Relaxed point defects in RbNa2Bi (Pmmn)

Each is one defect in a periodic cell, named by the atoms that it adds and removes. Nearby atoms may have rearranged, and its site needn't be the most stable one. Unless it was free, the lattice is the bulk crystal's, which may come from another functional.

One interstitial H atom (Bi12HNa24Rb12, charge +1), loosely relaxed in HSE06:
49
Lattice="0 7.4061 -7.3487 0 -7.4061 -7.3487 -16.3963 0 0" pbc="T T T"
Bi -15.025 -1.852 -12.624
Bi -9.567 -1.852 -12.597
Bi -4.095 -1.852 -12.588
Na -12.278 -0.234 -11.825
Na -6.853 -0.24 -11.818
Na -1.354 -0.233 -11.819
Na -9.536 -3.973 -10.231
Na -4.112 -3.968 -10.241
Na -15.043 -3.896 -10.215
Na -15.043 0.192 -10.217
Na -9.536 0.27 -10.231
Na -4.133 0.264 -10.239
Na -15.038 3.35 -10.157
Na -9.526 3.506 -10.195
Na -4.124 3.496 -10.199
Bi -12.305 1.871 -9.445
Bi -6.832 1.878 -9.437
Bi -1.355 1.85 -9.398
Rb -1.558 -1.853 -8.091
Rb -12.126 -1.849 -8.118
Rb -6.813 -1.852 -8.043
Rb -12.253 5.554 -7.991
Rb -6.816 5.553 -7.971
Rb -1.428 5.556 -7.96
Rb -14.989 -5.662 -6.693
Rb -9.544 -5.583 -6.713
Rb -4.131 -5.571 -6.686
Rb -9.543 1.884 -6.714
Rb -4.132 1.867 -6.687
Rb -14.985 1.961 -6.693
Bi -9.555 -1.851 -5.302
Bi -4.068 -1.852 -5.276
Bi -15.006 -1.85 -5.336
Na -12.168 -3.535 -4.523
Na -6.85 -3.473 -4.503
Na -1.405 -3.523 -4.475
Na -12.165 -0.163 -4.522
Na -6.85 -0.228 -4.504
Na -1.406 -0.183 -4.471
Na -12.292 3.94 -4.471
Na -6.853 3.944 -4.464
Na -1.353 3.931 -4.479
H -14.162 -1.852 -3.663
Na -9.527 0.196 -2.842
Na -4.143 0.206 -2.85
Na -15.041 0.352 -2.81
Bi -12.304 1.834 -2.09
Bi -6.832 1.83 -2.086
Bi -1.356 1.849 -2.053

One interstitial H atom (Bi12HNa24Rb12, atomic moments summing to 0.3 μB), relaxed in HSE06:
49
Lattice="0 7.4061 -7.3487 0 -7.4061 -7.3487 -16.3963 0 0" pbc="T T T"
Bi -15.043 -1.858 -12.56
Bi -9.589 -1.852 -12.586
Bi -4.09 -1.857 -12.595
Na -12.375 -0.221 -11.796
Na -6.851 -0.236 -11.823
Na -1.326 -0.222 -11.807
Na -9.548 -3.963 -10.22
Na -4.095 -3.96 -10.229
Na -9.551 0.27 -10.233
Na -4.11 0.26 -10.243
Na -15.041 3.384 -10.202
Na -9.534 3.514 -10.198
Na -4.088 3.503 -10.227
Na -15.056 -3.773 -9.95
Na -15.061 0.024 -9.904
Bi -12.282 1.897 -9.448
Bi -6.824 1.878 -9.438
Bi -1.381 1.884 -9.446
Rb -12.156 -1.837 -8.068
Rb -1.518 -1.842 -8.064
Rb -6.819 -1.84 -8.018
Rb -12.316 5.556 -7.973
Rb -6.816 5.559 -7.977
Rb -1.35 5.554 -7.976
H -15.067 -1.639 -7.586
Rb -15.016 -5.635 -6.65
Rb -9.574 -5.558 -6.675
Rb -4.095 -5.56 -6.677
Rb -15.015 1.925 -6.696
Rb -9.568 1.883 -6.707
Rb -4.098 1.878 -6.709
Bi -15.013 -1.808 -5.477
Bi -9.547 -1.823 -5.278
Bi -4.1 -1.827 -5.279
Na -12.246 -3.443 -4.489
Na -6.847 -3.446 -4.489
Na -1.357 -3.443 -4.508
Na -12.224 -0.196 -4.475
Na -6.848 -0.203 -4.483
Na -1.359 -0.195 -4.494
Na -6.851 3.944 -4.457
Na -1.326 3.921 -4.451
Na -12.37 3.924 -4.439
Na -4.103 0.216 -2.856
Na -9.533 0.218 -2.819
Na -15.038 0.312 -2.842
Bi -12.287 1.838 -2.052
Bi -6.824 1.847 -2.054
Bi -1.375 1.831 -2.059

One interstitial H atom (Bi12HNa24Rb12, charge -1), relaxed in HSE06:
49
Lattice="0 7.4061 -7.3487 0 -7.4061 -7.3487 -16.3963 0 0" pbc="T T T"
Bi -9.569 -1.801 -12.492
Bi -4.095 -1.794 -12.489
Bi -15.031 -1.818 -12.224
Na -12.286 -0.217 -11.705
Na -6.85 -0.195 -11.746
Na -1.342 -0.213 -11.718
Na -9.553 -3.988 -10.172
Na -4.061 -3.979 -10.193
Na -9.537 0.423 -10.112
Na -4.103 0.423 -10.118
Na -9.581 3.687 -10.12
Na -3.988 3.688 -10.14
Na -15.044 0.446 -10.038
Na -15.065 3.863 -10.023
Na -15.052 -3.951 -9.887
Bi -12.27 1.989 -9.401
Bi -6.816 1.995 -9.351
Bi -1.388 1.988 -9.411
H -15.062 5.603 -8.787
Rb -12.271 -1.824 -8.184
Rb -1.39 -1.815 -8.209
Rb -6.822 -1.858 -8.108
Rb -12.45 5.594 -7.918
Rb -6.804 5.621 -7.938
Rb -1.239 5.596 -7.904
Rb -15.015 -5.774 -6.707
Rb -9.574 -5.579 -6.708
Rb -4.103 -5.586 -6.718
Rb -9.622 1.929 -6.623
Rb -4.057 1.933 -6.636
Rb -15.02 1.983 -6.618
Bi -15.039 -1.927 -5.662
Bi -9.576 -1.872 -5.396
Bi -4.094 -1.869 -5.408
Na -12.411 -3.603 -4.667
Na -1.298 -3.551 -4.712
Na -1.296 -0.301 -4.694
Na -6.847 -0.194 -4.726
Na -12.408 -0.364 -4.62
Na -6.85 -3.429 -4.494
Na -6.85 3.956 -4.454
Na -12.383 3.929 -4.394
Na -1.315 3.933 -4.412
Na -9.561 0.192 -2.952
Na -4.023 0.185 -2.963
Na -15.066 -0.048 -2.765
Bi -6.809 1.775 -2.157
Bi -12.272 1.751 -2.138
Bi -1.387 1.758 -2.133
